Relaxed crystal structures

NaBe4TaO7 (F-43m), relaxed in r2SCAN:
{"group": "F-43m", "cell": {"a": 7.704}, "sites": [["Ta", "4a", 0, 0, 0], ["Na", "4d", 0.75, 0.75, 0.75], ["Be", "16e", 0.3752, 0.3752, 0.3752], ["O", "24f", 0.2571, 0, 0], ["O", "4c", 0.25, 0.25, 0.25]]}

Be3TaBO7 (R3m), relaxed in r2SCAN:
{"group": "R3m", "cell": {"a": 5.384, "c": 13.006}, "sites": [["Ta", "3a", 0, 0, 0.004], ["B", "3a", 0, 0, 0.3873], ["O", "3a", 0, 0, 0.2656], ["Be", "9b", 0.1713, 0.8287, 0.2179], ["O", "9b", 0.183, 0.817, 0.0917], ["O", "9b", 0.8286, 0.1714, 0.9234]]}

NaLiTa2O4 (R3m), relaxed in r2SCAN:
{"group": "R3m", "cell": {"a": 2.908, "c": 33.594}, "sites": [["Ta", "3a", 0, 0, 0], ["O", "3a", 0, 0, 0.1186], ["O", "3a", 0, 0, 0.1977], ["Li", "3a", 0, 0, 0.4102], ["Ta", "3a", 0, 0, 0.4916], ["O", "3a", 0, 0, 0.6272], ["O", "3a", 0, 0, 0.7064], ["Na", "3a", 0, 0, 0.9108]]}
